Relaxed structures: P63/mmc VP(10-10) on I4/mmm Rb2HgO2(001)

4 cells of VP(10-10) on 5 of Rb2HgO2(001), with [2-423] along [2-10]; the film is strained by +4.3% and +3.0% in the plane and −3.6% along its normal. The learned potential PET-MAD placed the film on the substrate, for up to three pairs of terminations. DFT then relaxed up to 6 Å on each side of the interface, with the rest of the substrate held and the rest of the film rigid, and the same atoms of each slab alone.

The interface (15 Hg, 30 O, 40 P, 30 Rb and 40 V atoms), relaxed in r2SCAN+rVV10:
155
Lattice="4.0872 8.1744 0 -8.1744 4.0872 0 0 0 48" pbc="T T F"
Rb -2.037 2.052 6.805
Rb -6.124 6.139 6.805
Rb -2.037 6.139 6.805
Rb 2.05 6.139 6.805
Rb -2.037 10.226 6.805
O -8.166 4.098 7.306
O -4.078 4.098 7.306
O 0.009 4.098 7.306
O -4.079 8.185 7.306
O 0.009 8.185 7.306
Hg 0.004 0.006 9.275
Hg -4.083 4.093 9.275
Hg 0.004 4.093 9.275
Hg -4.083 8.18 9.275
Hg 0.004 8.18 9.275
O 0 0 11.244
O -4.087 4.087 11.244
O 0 4.087 11.244
O -4.087 8.174 11.244
O 0 8.174 11.244
Rb -2.044 2.044 11.646
Rb -6.131 6.131 11.646
Rb -2.044 6.131 11.646
Rb 2.044 6.131 11.646
Rb -2.044 10.218 11.646
Rb 0 0 14.005
Rb -4.087 4.087 14.005
Rb 0 4.087 14.005
Rb -4.087 8.174 14.005
Rb 0 8.174 14.005
O -2.044 2.044 14.407
O -6.131 6.131 14.407
O -2.044 6.131 14.407
O 2.044 6.131 14.407
O -2.044 10.218 14.407
Hg -2.044 2.044 16.391
Hg -6.131 6.131 16.391
Hg -2.044 6.131 16.391
Hg 2.044 6.131 16.391
Hg -2.044 10.218 16.391
O -2.044 2.044 18.375
O -6.131 6.131 18.375
O -2.044 6.131 18.375
O 2.044 6.131 18.375
O -2.044 10.218 18.375
Rb 0 0 18.778
Rb -4.087 4.087 18.778
Rb 0 4.087 18.778
Rb -4.087 8.174 18.778
Rb 0 8.174 18.778
Rb -2.044 2.044 21.136
Rb -6.131 6.131 21.136
Rb -2.044 6.131 21.136
Rb 2.044 6.131 21.136
Rb -2.044 10.218 21.136
O -4.08 4.087 21.526
O -0.002 4.087 21.522
O -4.087 8.175 21.527
O 0.004 8.176 21.522
O 4.081 8.176 21.525
Hg -4.052 4.074 23.493
Hg -0.025 4.075 23.491
Hg -4.096 8.168 23.496
Hg 0.019 8.172 23.491
Hg 4.04 8.17 23.493
O -4.043 4.066 25.447
O -0.038 4.064 25.442
O -4.104 8.158 25.45
O 0.02 8.166 25.442
O 4.018 8.158 25.447
Rb -6.141 6.075 25.911
Rb -2.052 10.231 25.911
Rb -2.038 6.148 26.015
Rb 2.016 6.089 26.029
Rb -2.05 2.03 26.13
P 0.957 2.935 29.077
P -6.19 3.951 29.062
P -0.059 5.992 29.074
P -1.078 9.051 29.071
V 0.038 0.914 30.041
V -4.245 2.898 30.04
V -5.268 5.962 30.048
V 0.869 8.001 30.05
V -3.025 10.109 30.046
V -0.988 3.986 30.052
V 1.886 4.936 30.052
V -2.004 7.05 30.051
P -2.104 1.906 30.634
P -3.129 4.973 30.638
P 3.01 7.013 30.636
P -4.146 8.036 30.64
P -6.704 5.481 31.745
P -1.59 10.591 31.744
P 0.45 4.46 31.751
P -0.568 7.526 31.75
V -0.6 2.407 32.552
V -4.63 4.47 32.552
V -1.622 5.472 32.554
V 1.504 6.514 32.553
V -5.65 7.535 32.554
V -2.643 8.538 32.553
V 0.481 9.579 32.552
V -3.663 11.603 32.552
P -2.615 3.438 33.359
P -3.636 6.504 33.359
P 2.496 8.547 33.359
P -4.657 9.569 33.359
P 0.962 2.927 34.285
P -6.191 3.949 34.285
P -0.06 5.992 34.285
P -1.082 9.058 34.285
V -0.059 0.884 35.13
V -4.146 2.928 35.129
V -1.081 3.949 35.13
V 1.985 4.972 35.129
V -5.168 5.994 35.129
V -2.103 7.015 35.13
V 0.963 8.037 35.129
V -3.125 10.08 35.13
P -2.104 1.905 35.975
P -3.126 4.971 35.975
P 3.005 7.014 35.975
P -4.147 8.036 35.975
P 0.452 4.46 36.897
P -6.7 5.481 36.897
P -0.569 7.525 36.897
P -1.591 10.59 36.897
V -0.538 2.427 37.725
V -4.688 4.449 37.723
V -1.56 5.492 37.725
V 1.443 6.492 37.723
V -5.71 7.514 37.723
V -2.582 8.557 37.725
V 0.421 9.558 37.723
V -3.604 11.623 37.725
P -2.613 3.436 38.484
P -3.635 6.502 38.484
P 2.496 8.545 38.484
P -4.657 9.567 38.484
P 0.964 2.928 39.654
P -6.189 3.95 39.654
P -0.058 5.993 39.654
P -1.08 9.059 39.654
V -0.189 0.84 40.214
V -4.013 2.97 40.215
V -1.211 3.905 40.214
V 2.118 5.013 40.215
V -5.035 6.035 40.215
V -2.232 6.971 40.214
V 1.096 8.079 40.215
V -3.254 10.036 40.214
P -2.101 1.906 41.209
P -3.123 4.971 41.209
P 3.008 7.015 41.209
P -4.145 8.037 41.209

The strained slab of P63/mmc VP(10-10) alone (40 P and 40 V atoms), relaxed in r2SCAN+rVV10:
80
Lattice="4.0872 8.1744 0 -8.1744 4.0872 0 0 0 25.6" pbc="T T F"
P 0.964 2.926 6.773
P -6.189 3.948 6.773
P -0.058 5.992 6.773
P -1.08 9.057 6.773
V 0.039 0.915 7.708
V -4.242 2.894 7.708
V -0.983 3.98 7.708
V 1.889 4.938 7.708
V -5.264 5.959 7.708
V -2.005 7.046 7.708
V 0.867 8.003 7.708
V -3.027 10.111 7.708
P -2.102 1.905 8.317
P -3.124 4.97 8.317
P 3.007 7.014 8.317
P -4.145 8.035 8.317
P 0.453 4.459 9.415
P -6.7 5.481 9.415
P -0.569 7.525 9.415
P -1.591 10.59 9.415
V -0.598 2.406 10.222
V -4.628 4.469 10.222
V -1.619 5.472 10.222
V 1.502 6.512 10.222
V -5.65 7.534 10.222
V -2.641 8.537 10.222
V 0.481 9.578 10.222
V -3.663 11.603 10.222
P -2.613 3.438 11.031
P -3.634 6.503 11.031
P 2.496 8.547 11.031
P -4.656 9.569 11.031
P 0.963 2.926 11.955
P -6.19 3.948 11.955
P -0.059 5.992 11.955
P -1.081 9.057 11.955
V -0.058 0.883 12.801
V -4.145 2.928 12.8
V -1.08 3.949 12.801
V 1.985 4.971 12.8
V -5.167 5.993 12.8
V -2.102 7.014 12.801
V 0.964 8.037 12.8
V -3.124 10.08 12.801
P -2.103 1.905 13.646
P -3.125 4.97 13.646
P 3.006 7.014 13.646
P -4.147 8.035 13.646
P 0.453 4.459 14.567
P -6.699 5.481 14.567
P -0.569 7.524 14.567
P -1.59 10.59 14.567
V -0.538 2.426 15.396
V -4.687 4.448 15.393
V -1.559 5.491 15.396
V 1.444 6.492 15.393
V -5.709 7.514 15.393
V -2.581 8.557 15.396
V 0.422 9.557 15.393
V -3.603 11.622 15.396
P -2.612 3.436 16.155
P -3.634 6.501 16.155
P 2.497 8.544 16.155
P -4.656 9.566 16.155
P 0.965 2.927 17.324
P -6.188 3.949 17.324
P -0.057 5.992 17.324
P -1.079 9.058 17.324
V -0.188 0.839 17.884
V -4.012 2.969 17.886
V -1.21 3.905 17.884
V 2.118 5.013 17.886
V -5.034 6.034 17.886
V -2.232 6.97 17.884
V 1.097 8.078 17.886
V -3.253 10.035 17.884
P -2.1 1.905 18.879
P -3.122 4.971 18.879
P 3.009 7.014 18.879
P -4.144 8.036 18.879
